Relaxed point defects in WS2 (R3m)

Each is one defect in a periodic cell, named by the atoms that it adds and removes. Nearby atoms may have rearranged, and its site needn't be the most stable one. Unless it was free, the lattice is the bulk crystal's, which may come from another functional.

One interstitial Mo atom (MoS32W16, charge +4, atomic moments summing to 1.8 μB), relaxed in r2SCAN+rVV10:
49
Lattice="6.3435 -3.6624 -6.2379 0 7.3249 -6.2379 6.3435 3.6624 6.2379" pbc="T T T"
Mo 7.933 4.588 -9.223
S 6.333 -1.823 -7.782
S 6.284 3.622 -7.784
S 1.587 6.395 -7.782
W 7.932 4.574 -6.262
W 4.738 -0.906 -6.217
W 3.173 1.828 -6.215
W 6.351 1.793 -6.24
W 1.588 4.554 -6.216
W 4.731 4.593 -6.242
W 3.186 7.314 -6.248
S 6.344 -1.834 -4.668
S 4.758 0.926 -4.657
S 7.931 0.921 -4.662
S 3.184 3.656 -4.659
S 6.345 3.662 -4.708
S 9.518 3.662 -4.706
S 1.588 6.402 -4.667
S 4.769 6.405 -4.67
S 7.931 6.41 -4.708
S 11.093 6.405 -4.668
S 4.739 -0.903 -1.577
S 6.341 1.868 -1.552
S 9.521 1.868 -1.552
S 1.588 4.549 -1.573
S 11.079 4.56 -1.55
S 6.374 7.313 -1.551
S 9.487 7.313 -1.551
S 7.931 -0.835 -1.549
S 3.186 1.84 -1.545
S 4.783 4.561 -1.55
S 7.931 4.58 -1.54
S 3.236 7.284 -1.545
W 6.316 0.014 -0.007
W 9.546 0.014 -0.007
W 7.931 2.749 0.023
W 1.588 2.754 -0.006
W 4.782 2.757 0.021
W 3.168 5.455 -0.002
W 6.347 5.491 0.024
W 4.788 8.256 -0.003
W 6.334 10.976 -0.01
S 3.176 1.829 1.569
S 6.355 1.824 1.579
S 9.508 1.824 1.579
S 4.761 4.588 1.581
S 7.931 4.576 1.589
S 6.336 7.318 1.579
S 4.779 2.758 4.662

One interstitial Mo atom (MoS32W16, charge +2, atomic moments summing to 1.8 μB), relaxed in r2SCAN+rVV10:
49
Lattice="6.3435 -3.6624 -6.2379 0 7.3249 -6.2379 6.3435 3.6624 6.2379" pbc="T T T"
Mo 7.927 4.583 -9.227
S 6.295 3.621 -7.762
S 4.779 6.378 -7.82
S 7.929 6.429 -7.762
W 3.177 1.811 -6.206
W 6.35 1.782 -6.22
W 4.745 4.582 -6.212
W 7.933 4.552 -6.196
W 6.316 7.304 -6.218
W 9.546 7.305 -6.219
S 6.36 -1.884 -4.717
S 7.931 0.876 -4.661
S 6.341 3.638 -4.662
S 9.522 3.638 -4.662
S 1.592 6.429 -4.714
S 4.738 6.401 -4.661
S 7.931 6.391 -4.664
S 11.124 6.4 -4.662
S 4.759 0.894 -4.65
S 3.175 3.643 -4.646
S 3.194 1.828 -1.577
S 12.668 1.827 -1.576
S 1.587 4.563 -1.57
S 4.741 10.042 -1.581
S 7.931 10.019 -1.581
S 6.346 1.822 -1.542
S 9.515 1.823 -1.543
S 4.775 4.555 -1.541
S 7.931 4.562 -1.527
S 11.087 4.555 -1.542
S 3.225 7.28 -1.526
S 6.357 7.299 -1.536
S 9.506 7.3 -1.535
W 3.193 -0.035 -0.06
W 1.589 2.733 -0.036
W 4.778 2.736 0.016
W 7.931 2.722 0.026
W 11.084 2.736 0.016
W 3.17 5.445 0.018
W 6.343 5.474 0.032
W 4.775 8.243 0.024
W 7.931 8.202 0.023
S 3.16 1.775 1.522
S 6.347 1.813 1.585
S 9.515 1.812 1.584
S 4.76 4.557 1.588
S 7.931 4.555 1.592
S 6.343 7.307 1.591
W 6.329 3.628 6.181

One interstitial Mo atom (MoS32W16), loosely relaxed in r2SCAN+rVV10:
49
Lattice="6.3435 -3.6624 -6.2379 0 7.3249 -6.2379 6.3435 3.6624 6.2379" pbc="T T T"
Mo 7.933 4.531 -9.146
S 4.747 0.912 -7.76
S 7.931 0.953 -7.825
S 6.275 3.614 -7.8
W 7.931 4.566 -6.283
W 4.755 -0.916 -6.206
W 3.173 1.832 -6.197
W 6.368 1.801 -6.208
W 9.495 1.802 -6.208
W 1.588 4.568 -6.205
W 4.737 4.615 -6.219
W 11.125 4.614 -6.218
W 6.311 7.313 -6.229
W 9.551 7.313 -6.228
S 6.413 -1.866 -4.71
S 6.362 3.682 -4.688
S 9.5 3.683 -4.687
S 4.728 6.431 -4.669
S 7.931 6.376 -4.698
S 11.134 6.431 -4.667
S 1.59 6.494 -4.716
S 4.761 0.911 -4.642
S 7.931 0.888 -4.646
S 3.177 3.67 -4.641
S 4.783 -0.928 -1.598
S 7.931 -0.825 -1.611
S 3.197 1.856 -1.588
S 12.665 1.855 -1.586
S 3.243 7.278 -1.561
S 7.931 10.039 -1.588
S 6.342 1.842 -1.535
S 9.519 1.842 -1.534
S 4.771 4.575 -1.521
S 7.931 4.578 -1.517
S 6.362 7.315 -1.533
S 9.499 7.315 -1.533
W 3.193 -0.007 -0.073
W 1.588 2.775 -0.06
W 4.765 2.747 0.032
W 7.932 2.738 0.032
W 6.348 5.494 0.041
S 3.106 1.794 1.526
S 6.343 1.818 1.584
S 9.519 1.818 1.585
S 4.758 4.574 1.595
S 7.932 4.568 1.605
S 6.343 7.332 1.597
S 4.737 2.735 4.643
W 6.328 3.656 6.168

One interstitial Mo atom (MoS32W16, charge -2, atomic moments summing to 1.7 μB), loosely relaxed in r2SCAN+rVV10:
49
Lattice="6.3435 -3.6624 -6.2379 0 7.3249 -6.2379 6.3435 3.6624 6.2379" pbc="T T T"
Mo 7.931 4.564 -9.07
S 6.245 3.606 -7.867
S 4.747 0.917 -7.767
S 3.159 3.653 -7.771
W 7.931 4.583 -6.26
W 4.754 -0.916 -6.212
W 3.166 1.823 -6.203
W 6.371 1.803 -6.211
W 9.492 1.804 -6.211
W 1.589 4.577 -6.213
W 4.743 4.607 -6.213
W 11.119 4.605 -6.213
W 6.305 7.319 -6.213
W 9.557 7.318 -6.213
S 6.416 -1.863 -4.699
S 7.931 0.881 -4.659
S 6.367 3.678 -4.687
S 9.494 3.679 -4.686
S 4.723 6.427 -4.659
S 7.931 6.391 -4.683
S 11.14 6.427 -4.66
S 1.588 6.5 -4.694
S 4.765 0.912 -4.646
S 3.173 3.667 -4.644
S 4.786 -0.935 -1.592
S 7.93 -0.807 -1.629
S 3.199 1.848 -1.593
S 12.663 1.848 -1.593
S 1.587 4.615 -1.594
S 3.273 7.269 -1.63
S 7.931 10.044 -1.59
S 6.347 1.834 -1.538
S 9.515 1.835 -1.537
S 4.771 4.58 -1.528
S 7.931 4.567 -1.524
S 6.359 7.316 -1.532
W 3.191 -0.01 -0.062
W 1.588 2.77 -0.067
W 4.767 2.746 0.025
W 7.932 2.735 0.031
W 6.355 5.486 0.035
S 3.104 1.799 1.537
S 6.339 1.826 1.596
S 9.525 1.825 1.595
S 4.755 4.575 1.592
S 7.932 4.563 1.605
S 6.346 7.329 1.594
S 4.733 2.728 4.647
W 6.33 3.654 6.176

One interstitial Mo atom (MoS32W16, charge -3, atomic moments summing to 0.8 μB), loosely relaxed in r2SCAN+rVV10:
49
Lattice="6.3435 -3.6624 -6.2379 0 7.3249 -6.2379 6.3435 3.6624 6.2379" pbc="T T T"
Mo 7.938 4.621 -9.043
S 6.263 3.612 -7.874
S 4.75 0.919 -7.767
S 3.166 3.648 -7.777
S 4.797 6.39 -7.827
S 11.059 6.388 -7.827
W 4.752 -0.916 -6.209
W 3.16 1.817 -6.206
W 6.383 1.791 -6.21
W 9.483 1.791 -6.21
W 1.594 4.584 -6.228
W 4.752 4.599 -6.217
W 7.944 4.625 -6.241
W 11.1 4.589 -6.222
W 6.312 7.337 -6.2
W 9.54 7.336 -6.202
S 6.418 -1.881 -4.696
S 7.931 0.866 -4.657
S 3.173 3.669 -4.651
S 6.381 3.674 -4.693
S 9.486 3.668 -4.685
S 4.718 6.419 -4.663
S 7.928 6.415 -4.654
S 11.141 6.418 -4.67
S 1.584 6.5 -4.689
S 4.768 0.914 -4.644
S 3.269 7.258 -1.659
S 7.926 -0.777 -1.63
S 3.2 1.841 -1.596
S 12.658 1.842 -1.595
S 1.588 4.603 -1.602
S 6.348 1.84 -1.536
S 9.512 1.838 -1.538
S 4.769 4.579 -1.528
S 7.932 4.556 -1.53
S 6.356 7.312 -1.535
W 3.176 -0.02 -0.067
W 1.588 2.762 -0.068
W 4.764 2.745 0.029
W 7.934 2.737 0.039
W 6.363 5.479 0.032
S 3.093 1.782 1.545
S 6.335 1.835 1.611
S 9.528 1.833 1.611
S 4.754 4.576 1.593
S 7.933 4.563 1.613
S 6.347 7.333 1.581
S 7.931 2.714 4.624
W 6.341 3.641 6.167

One interstitial Mo atom (MoS32W16, charge -1, atomic moments summing to 0.8 μB), loosely relaxed in r2SCAN+rVV10:
49
Lattice="6.3435 -3.6624 -6.2379 0 7.3249 -6.2379 6.3435 3.6624 6.2379" pbc="T T T"
Mo 7.93 4.591 -9.109
S 4.748 0.914 -7.76
S 6.278 3.613 -7.819
W 7.935 4.599 -6.276
W 4.753 -0.914 -6.204
W 3.169 1.825 -6.199
W 6.377 1.787 -6.204
W 9.489 1.788 -6.205
W 1.589 4.577 -6.216
W 4.747 4.607 -6.22
W 11.111 4.605 -6.225
W 6.318 7.326 -6.22
W 9.543 7.325 -6.221
S 6.414 -1.88 -4.708
S 6.375 3.675 -4.692
S 9.49 3.675 -4.692
S 4.726 6.422 -4.67
S 7.931 6.391 -4.682
S 11.136 6.422 -4.674
S 1.587 6.499 -4.7
S 4.763 0.91 -4.64
S 7.932 0.875 -4.646
S 3.175 3.672 -4.647
S 4.792 -0.931 -1.592
S 7.928 -0.788 -1.629
S 3.199 1.848 -1.589
S 12.662 1.85 -1.587
S 1.588 4.605 -1.591
S 3.243 7.269 -1.595
S 7.932 10.038 -1.602
S 6.345 1.846 -1.535
S 9.517 1.845 -1.535
S 4.771 4.575 -1.523
S 7.932 4.57 -1.519
S 6.361 7.312 -1.534
S 9.502 7.312 -1.533
W 3.184 -0.015 -0.071
W 1.589 2.767 -0.06
W 4.764 2.748 0.033
W 7.933 2.738 0.038
W 6.353 5.488 0.038
S 3.104 1.783 1.531
S 6.341 1.825 1.595
S 9.522 1.823 1.595
S 4.757 4.573 1.597
S 7.932 4.567 1.61
S 6.341 7.335 1.587
S 4.726 2.733 4.644
W 6.336 3.646 6.165

One interstitial Mo atom (MoS32W16, charge +1, atomic moments summing to 0.9 μB), relaxed in r2SCAN+rVV10:
49
Lattice="6.3435 -3.6624 -6.2379 0 7.3249 -6.2379 6.3435 3.6624 6.2379" pbc="T T T"
Mo 7.932 4.564 -9.2
S 4.75 0.916 -7.776
S 7.931 0.95 -7.82
S 6.321 3.646 -7.763
S 3.165 3.655 -7.78
W 4.749 -0.912 -6.223
W 3.176 1.831 -6.209
W 6.357 1.808 -6.215
W 9.506 1.808 -6.215
W 1.588 4.561 -6.22
W 4.744 4.596 -6.218
W 7.932 4.576 -6.187
W 11.118 4.596 -6.217
W 6.321 7.324 -6.225
W 9.541 7.324 -6.224
S 6.395 -1.857 -4.724
S 4.757 0.908 -4.652
S 7.931 0.884 -4.663
S 6.337 3.66 -4.656
S 9.525 3.66 -4.655
S 4.732 6.427 -4.67
S 7.931 6.417 -4.66
S 11.131 6.427 -4.669
S 1.589 6.465 -4.728
S 3.172 3.663 -4.65
S 4.787 -0.933 -1.587
S 12.663 1.849 -1.594
S 3.199 1.85 -1.595
S 7.931 10.039 -1.59
S 4.732 10.055 -1.586
S 7.93 -0.888 -1.533
S 6.346 1.84 -1.545
S 9.516 1.84 -1.545
S 4.768 4.579 -1.538
S 7.931 4.58 -1.53
S 3.198 7.308 -1.525
S 6.353 7.317 -1.542
W 3.194 -0.01 -0.072
W 1.588 2.768 -0.068
W 7.932 2.739 0.023
W 4.771 2.751 0.014
W 6.344 5.494 0.029
S 3.125 1.805 1.513
S 6.342 1.832 1.58
S 9.521 1.832 1.581
S 4.763 4.571 1.585
S 7.931 4.571 1.588
S 6.347 7.326 1.588
W 6.327 3.653 6.167

One interstitial Mo atom (MoS32W16, charge +3, atomic moments summing to 2.7 μB), loosely relaxed in r2SCAN+rVV10:
49
Lattice="6.3435 -3.6624 -6.2379 0 7.3249 -6.2379 6.3435 3.6624 6.2379" pbc="T T T"
Mo 7.931 4.575 -9.267
S 6.284 3.626 -7.775
W 3.176 1.831 -6.213
W 6.358 1.798 -6.224
W 4.74 4.601 -6.224
W 7.932 4.578 -6.216
S 6.35 -1.834 -4.7
S 4.758 0.92 -4.656
S 7.931 0.907 -4.657
S 3.18 3.659 -4.654
S 6.345 3.663 -4.679
S 9.517 3.663 -4.678
S 1.589 6.411 -4.703
S 4.754 6.415 -4.663
S 7.931 6.411 -4.681
S 11.108 6.415 -4.662
S 4.755 -0.914 -1.578
S 3.19 1.842 -1.565
S 12.672 1.842 -1.564
S 6.344 1.85 -1.55
S 1.587 4.571 -1.574
S 7.931 10.048 -1.564
S 7.931 -0.846 -1.544
S 9.518 1.85 -1.55
S 4.773 4.571 -1.546
S 7.931 4.581 -1.537
S 11.089 4.57 -1.546
S 3.234 7.288 -1.537
S 6.359 7.317 -1.547
S 9.502 7.317 -1.547
W 3.186 -0.009 -0.033
W 6.316 0.004 0.007
W 9.547 0.004 0.007
W 7.932 2.744 0.02
W 1.588 2.758 -0.029
W 4.783 2.756 0.013
W 11.08 2.756 0.013
W 3.162 5.461 0.014
W 6.344 5.494 0.025
W 7.932 8.211 0.016
W 4.78 8.263 0.014
S 3.17 1.827 1.536
S 6.352 1.827 1.579
S 9.51 1.827 1.579
S 4.761 4.582 1.582
S 7.931 4.576 1.586
S 6.339 7.321 1.584
S 4.764 2.749 4.661
W 6.333 3.653 6.206

One interstitial Mo atom (MoS32W16, charge +3, atomic moments summing to 2.7 μB), relaxed in HSE06:
49
Lattice="6.3435 -3.6624 -6.2379 0 7.3249 -6.2379 6.3435 3.6624 6.2379" pbc="T T T"
Mo 7.931 4.576 -9.28
S 6.327 -1.82 -7.781
S 4.745 0.907 -7.765
S 6.294 3.632 -7.759
S 3.159 3.655 -7.765
W 3.177 1.832 -6.214
W 6.357 1.801 -6.229
W 1.588 4.552 -6.216
W 4.742 4.599 -6.228
W 7.931 4.577 -6.219
S 6.355 -1.836 -4.713
S 4.759 0.92 -4.676
S 7.931 0.907 -4.68
S 3.181 3.66 -4.673
S 6.345 3.663 -4.698
S 9.518 3.663 -4.697
S 1.589 6.417 -4.715
S 4.754 6.415 -4.684
S 7.931 6.412 -4.7
S 11.109 6.415 -4.683
S 4.753 -0.913 -1.558
S 1.587 4.57 -1.556
S 7.931 -0.857 -1.527
S 3.191 1.842 -1.544
S 6.344 1.85 -1.531
S 9.518 1.85 -1.53
S 4.773 4.57 -1.527
S 7.931 4.581 -1.518
S 3.225 7.294 -1.52
S 6.359 7.318 -1.527
S 7.931 10.048 -1.543
W 3.185 -0.009 -0.027
W 6.319 0.002 0.004
W 9.544 0.002 0.004
W 7.931 2.742 0.02
W 1.588 2.757 -0.024
W 4.78 2.754 0.017
W 11.083 2.754 0.018
W 3.162 5.464 0.009
W 6.343 5.495 0.024
W 4.778 8.262 0.01
S 3.165 1.825 1.523
S 6.351 1.825 1.559
S 9.511 1.825 1.56
S 4.76 4.582 1.562
S 7.931 4.576 1.565
S 6.338 7.322 1.564
S 4.766 2.75 4.68
W 6.335 3.653 6.212

One interstitial Mo atom (MoS32W16, charge +2, atomic moments summing to 1.8 μB), relaxed in HSE06:
49
Lattice="6.3435 -3.6624 -6.2379 0 7.3249 -6.2379 6.3435 3.6624 6.2379" pbc="T T T"
Mo 7.928 4.585 -9.239
S 3.162 3.638 -7.754
S 4.779 6.378 -7.798
S 6.302 3.628 -7.743
S 7.929 6.418 -7.742
W 3.19 7.291 -6.292
W 3.178 1.812 -6.206
W 6.351 1.786 -6.224
W 1.588 4.544 -6.211
W 4.745 4.579 -6.215
W 7.932 4.551 -6.195
W 6.32 7.303 -6.221
W 9.542 7.303 -6.223
S 6.363 -1.884 -4.731
S 4.76 0.894 -4.671
S 7.931 0.875 -4.684
S 3.175 3.644 -4.665
S 6.34 3.638 -4.68
S 9.524 3.638 -4.68
S 1.591 6.432 -4.728
S 4.737 6.402 -4.684
S 7.932 6.392 -4.681
S 11.125 6.402 -4.684
S 3.195 1.828 -1.558
S 12.667 1.827 -1.557
S 1.587 4.563 -1.551
S 4.742 10.042 -1.56
S 7.931 10.018 -1.562
S 6.346 1.821 -1.523
S 9.515 1.822 -1.523
S 4.774 4.555 -1.521
S 7.931 4.562 -1.509
S 11.087 4.555 -1.522
S 3.218 7.287 -1.506
S 6.357 7.3 -1.516
W 6.332 10.953 -0.053
W 1.588 2.732 -0.034
W 4.776 2.733 0.02
W 7.932 2.721 0.026
W 11.087 2.733 0.019
W 3.169 5.448 0.015
W 6.343 5.475 0.032
W 4.774 8.24 0.022
S 3.157 1.775 1.507
S 6.347 1.811 1.566
S 9.515 1.811 1.565
S 4.759 4.557 1.567
S 7.931 4.555 1.572
S 6.344 7.307 1.572

One interstitial Mo atom (MoS32W16, charge +1, atomic moments summing to 0.9 μB), relaxed in HSE06:
49
Lattice="6.3435 -3.6624 -6.2379 0 7.3249 -6.2379 6.3435 3.6624 6.2379" pbc="T T T"
Mo 7.931 4.565 -9.207
S 4.75 0.916 -7.756
S 7.931 0.951 -7.799
S 3.165 3.655 -7.759
S 4.787 6.392 -7.804
S 7.93 6.427 -7.754
S 11.075 6.392 -7.803
S 6.329 3.651 -7.746
S 9.533 3.65 -7.746
W 4.753 -0.915 -6.219
W 3.176 1.831 -6.209
W 6.355 1.811 -6.219
W 9.508 1.811 -6.218
W 1.588 4.567 -6.216
W 4.747 4.593 -6.221
W 7.932 4.576 -6.189
W 11.115 4.593 -6.22
W 6.326 7.323 -6.227
W 9.536 7.322 -6.227
S 6.398 -1.859 -4.737
S 4.758 0.908 -4.672
S 7.931 0.883 -4.688
S 3.172 3.665 -4.67
S 6.337 3.66 -4.676
S 9.525 3.66 -4.675
S 4.73 6.428 -4.694
S 7.931 6.417 -4.678
S 11.132 6.428 -4.693
S 1.589 6.47 -4.741
S 12.663 1.85 -1.575
S 3.2 1.85 -1.576
S 7.931 10.038 -1.572
S 6.346 1.839 -1.524
S 9.516 1.839 -1.524
S 4.768 4.579 -1.518
S 7.931 4.58 -1.511
S 6.353 7.318 -1.521
W 3.191 -0.009 -0.068
W 1.588 2.765 -0.064
W 4.767 2.748 0.018
W 7.932 2.739 0.023
W 6.344 5.494 0.029
S 3.122 1.803 1.499
S 6.342 1.831 1.561
S 9.521 1.831 1.561
S 4.761 4.571 1.565
S 7.931 4.572 1.569
S 6.347 7.327 1.567
W 6.33 3.653 6.17

One interstitial Mo atom (MoS32W16), relaxed in HSE06:
49
Lattice="6.3435 -3.6624 -6.2379 0 7.3249 -6.2379 6.3435 3.6624 6.2379" pbc="T T T"
Mo 7.931 4.534 -9.141
S 7.931 0.952 -7.804
S 6.277 3.617 -7.788
S 4.78 6.397 -7.815
S 4.745 0.911 -7.739
S 3.153 3.652 -7.749
W 7.931 4.566 -6.308
W 4.757 -0.918 -6.199
W 3.173 1.831 -6.195
W 6.365 1.803 -6.214
W 9.497 1.804 -6.214
W 1.588 4.573 -6.198
W 4.737 4.613 -6.223
W 11.124 4.612 -6.223
W 6.312 7.312 -6.232
W 9.551 7.312 -6.232
S 6.416 -1.869 -4.72
S 4.764 0.912 -4.661
S 7.931 0.889 -4.671
S 3.178 3.671 -4.66
S 6.367 3.686 -4.717
S 9.494 3.686 -4.716
S 4.728 6.431 -4.692
S 7.931 6.368 -4.726
S 11.135 6.431 -4.691
S 1.59 6.5 -4.722
S 7.931 -0.825 -1.597
S 3.198 1.856 -1.564
S 12.664 1.856 -1.563
S 3.24 7.28 -1.55
S 7.931 10.038 -1.566
S 4.74 10.061 -1.575
S 6.342 1.843 -1.513
S 9.52 1.843 -1.512
S 4.772 4.574 -1.501
S 7.931 4.578 -1.496
S 6.364 7.315 -1.51
W 3.19 -0.007 -0.065
W 1.588 2.772 -0.052
W 4.763 2.744 0.038
W 7.932 2.738 0.033
W 6.348 5.494 0.043
S 3.103 1.791 1.516
S 6.344 1.815 1.566
S 9.519 1.815 1.566
S 4.755 4.575 1.576
S 7.932 4.568 1.587
S 6.34 7.334 1.577
W 6.332 3.656 6.174

One interstitial Mo atom (MoS32W16, charge -1, atomic moments summing to 0.8 μB), relaxed in HSE06:
49
Lattice="6.3435 -3.6624 -6.2379 0 7.3249 -6.2379 6.3435 3.6624 6.2379" pbc="T T T"
Mo 7.931 4.598 -9.1
S 7.932 0.938 -7.808
S 6.283 3.616 -7.807
S 4.789 6.395 -7.809
S 11.072 6.396 -7.811
S 4.747 0.911 -7.74
S 3.157 3.65 -7.749
W 7.936 4.608 -6.299
W 4.756 -0.916 -6.198
W 3.17 1.825 -6.198
W 6.374 1.784 -6.21
W 9.491 1.786 -6.21
W 1.589 4.58 -6.208
W 4.748 4.606 -6.225
W 11.11 4.603 -6.23
W 6.319 7.325 -6.224
W 9.542 7.324 -6.226
S 6.417 -1.883 -4.716
S 4.765 0.911 -4.658
S 7.932 0.875 -4.67
S 3.178 3.672 -4.666
S 6.383 3.677 -4.724
S 9.481 3.676 -4.722
S 4.727 6.421 -4.692
S 7.931 6.389 -4.707
S 11.135 6.421 -4.696
S 1.587 6.501 -4.711
S 7.928 -0.782 -1.624
S 3.2 1.848 -1.565
S 12.661 1.849 -1.564
S 3.24 7.271 -1.584
S 7.932 10.037 -1.578
S 6.344 1.846 -1.513
S 9.518 1.846 -1.513
S 4.772 4.572 -1.503
S 7.932 4.571 -1.499
S 6.362 7.313 -1.512
W 3.183 -0.015 -0.063
W 1.589 2.763 -0.052
W 4.762 2.746 0.04
W 7.932 2.739 0.038
W 6.351 5.487 0.039
S 3.101 1.78 1.522
S 6.342 1.822 1.576
S 9.521 1.821 1.576
S 4.755 4.574 1.579
S 7.932 4.569 1.591
S 6.337 7.335 1.568
W 6.337 3.647 6.173

One interstitial Mo atom (MoS32W16, charge -2), loosely relaxed in HSE06:
49
Lattice="6.3435 -3.6624 -6.2379 0 7.3249 -6.2379 6.3435 3.6624 6.2379" pbc="T T T"
Mo 7.954 4.653 -9.066
S 3.169 3.645 -7.76
S 6.308 3.633 -7.807
S 4.794 6.397 -7.802
S 11.052 6.392 -7.806
S 4.75 0.913 -7.742
W 7.981 4.642 -6.284
W 4.749 -0.917 -6.198
W 3.168 1.822 -6.202
W 6.385 1.776 -6.212
W 9.483 1.776 -6.207
W 1.604 4.585 -6.222
W 4.75 4.604 -6.224
W 11.083 4.582 -6.236
S 6.415 -1.899 -4.715
S 4.77 0.913 -4.661
S 7.928 0.862 -4.67
S 3.181 3.672 -4.668
S 6.405 3.68 -4.739
S 9.48 3.658 -4.71
S 4.719 6.414 -4.692
S 7.923 6.407 -4.683
S 11.132 6.413 -4.706
S 1.578 6.496 -4.707
S 7.917 -0.755 -1.631
S 3.199 1.84 -1.566
S 12.655 1.842 -1.566
S 1.59 4.59 -1.579
S 3.25 7.252 -1.632
S 7.93 10.034 -1.599
S 9.51 1.848 -1.517
S 6.342 1.85 -1.508
S 4.77 4.569 -1.501
S 7.935 4.562 -1.503
S 6.361 7.312 -1.509
W 3.167 -0.024 -0.064
W 1.586 2.756 -0.055
W 6.315 0.017 0.029
W 9.518 0.016 0.02
W 4.756 2.744 0.046
W 7.934 2.74 0.046
W 6.358 5.481 0.037
S 3.084 1.768 1.534
S 6.338 1.832 1.592
S 9.521 1.829 1.59
S 4.752 4.575 1.581
S 7.935 4.57 1.596
S 6.341 7.34 1.551
W 6.342 3.635 6.164

One interstitial Mo atom (MoS32W16, charge +4, atomic moments summing to 1.8 μB), relaxed in HSE06:
49
Lattice="6.3435 -3.6624 -6.2379 0 7.3249 -6.2379 6.3435 3.6624 6.2379" pbc="T T T"
Mo 7.933 4.587 -9.219
S 6.332 -1.824 -7.761
S 6.281 3.623 -7.772
S 1.587 6.395 -7.76
W 7.932 4.572 -6.28
W 4.742 -0.909 -6.21
W 3.175 1.829 -6.214
W 6.352 1.796 -6.246
W 1.588 4.558 -6.207
W 4.731 4.591 -6.246
W 3.185 7.313 -6.241
S 6.355 -1.837 -4.68
S 4.761 0.925 -4.678
S 7.931 0.921 -4.686
S 3.185 3.658 -4.678
S 6.347 3.663 -4.733
S 9.515 3.663 -4.731
S 1.588 6.413 -4.677
S 4.769 6.406 -4.69
S 7.931 6.408 -4.733
S 11.094 6.406 -4.688
S 4.736 -0.902 -1.557
S 1.588 4.548 -1.558
S 7.931 -0.836 -1.535
S 3.187 1.839 -1.523
S 6.339 1.87 -1.531
S 9.522 1.869 -1.531
S 4.785 4.558 -1.529
S 7.931 4.58 -1.519
S 11.077 4.557 -1.529
S 3.238 7.285 -1.532
S 6.378 7.314 -1.529
S 9.483 7.314 -1.53
W 6.318 0.013 -0.011
W 9.545 0.012 -0.01
W 7.932 2.746 0.023
W 1.588 2.754 -0.004
W 4.778 2.753 0.028
W 3.168 5.458 -0.007
W 6.345 5.492 0.024
W 4.788 8.255 -0.006
W 6.335 10.976 -0.003
S 3.164 1.825 1.557
S 6.354 1.823 1.561
S 9.509 1.823 1.561
S 4.758 4.588 1.56
S 7.931 4.577 1.569
S 6.335 7.32 1.561
S 4.782 2.76 4.681

One interstitial Mo atom (MoS32W16, charge -4), loosely relaxed in HSE06:
49
Lattice="6.3435 -3.6624 -6.2379 0 7.3249 -6.2379 6.3435 3.6624 6.2379" pbc="T T T"
W 6.385 3.676 -12.36
S 7.91 0.926 -7.826
S 6.365 3.681 -7.789
S 9.557 3.704 -7.755
S 8.004 6.411 -7.771
S 11.102 6.395 -7.602
W 7.912 -0.889 -6.281
W 6.346 1.832 -6.264
W 9.48 1.833 -6.274
W 4.758 4.594 -6.261
W 3.167 7.29 -6.293
W 7.953 4.591 -6.227
W 11.102 4.523 -6.114
W 9.475 7.338 -6.123
S 6.359 -1.767 -4.661
S 4.757 0.933 -4.715
S 7.928 0.911 -4.712
S 9.469 3.601 -4.651
S 3.18 3.662 -4.718
S 6.334 3.662 -4.717
S 1.65 6.402 -4.654
S 4.757 6.435 -4.731
S 7.864 6.404 -4.657
S 11.101 6.403 -4.596
S 4.755 -0.931 -1.594
S 3.166 1.827 -1.571
S 6.341 1.83 -1.571
S 4.757 4.59 -1.561
S 7.948 4.591 -1.591
S 11.101 4.56 -1.554
S 9.491 7.345 -1.55
S 9.529 1.771 -1.519
S 12.67 1.77 -1.518
S 6.299 7.367 -1.518
S 7.852 10.074 -1.533
W 6.346 -0.034 -0.058
W 4.751 2.748 -0.046
W 11.1 2.734 0.007
W 7.945 2.777 -0.047
W 6.381 5.494 -0.038
W 9.513 5.495 -0.028
W 7.903 8.255 0.011
S 7.931 4.573 1.526
S 3.082 1.788 1.608
S 6.428 1.79 1.603
S 9.495 1.896 1.575
S 4.757 4.666 1.627
S 6.389 7.262 1.587
Mo 4.758 2.723 2.669

One interstitial Mo atom (MoS32W16, charge -3, atomic moments summing to 0.8 μB), relaxed in HSE06:
49
Lattice="6.3435 -3.6624 -6.2379 0 7.3249 -6.2379 6.3435 3.6624 6.2379" pbc="T T T"
Mo 7.937 4.623 -9.03
S 6.264 3.611 -7.866
S 3.166 3.648 -7.756
S 4.795 6.39 -7.805
S 11.06 6.388 -7.805
S 4.75 0.917 -7.746
W 7.947 4.631 -6.258
W 4.754 -0.918 -6.203
W 3.162 1.818 -6.205
W 6.381 1.789 -6.214
W 9.486 1.79 -6.213
W 1.595 4.586 -6.22
W 4.754 4.596 -6.221
W 11.095 4.585 -6.225
W 6.314 7.338 -6.205
W 9.537 7.337 -6.207
S 6.422 -1.884 -4.706
S 4.77 0.915 -4.663
S 7.931 0.866 -4.679
S 3.177 3.67 -4.669
S 6.39 3.677 -4.722
S 9.478 3.669 -4.711
S 4.72 6.42 -4.686
S 7.927 6.414 -4.68
S 11.137 6.418 -4.694
S 1.584 6.505 -4.699
S 3.268 7.256 -1.654
S 7.926 -0.778 -1.623
S 3.201 1.841 -1.573
S 12.658 1.842 -1.573
S 1.588 4.6 -1.581
S 7.931 10.039 -1.59
S 6.348 1.841 -1.515
S 9.512 1.84 -1.518
S 4.769 4.577 -1.508
S 7.933 4.558 -1.509
S 6.356 7.313 -1.512
W 3.176 -0.019 -0.062
W 1.588 2.759 -0.062
W 4.762 2.743 0.035
W 7.934 2.737 0.04
W 6.362 5.479 0.033
S 3.09 1.78 1.536
S 6.336 1.834 1.592
S 9.526 1.832 1.592
S 4.752 4.577 1.574
S 7.933 4.565 1.593
S 6.343 7.334 1.561
W 6.341 3.642 6.173
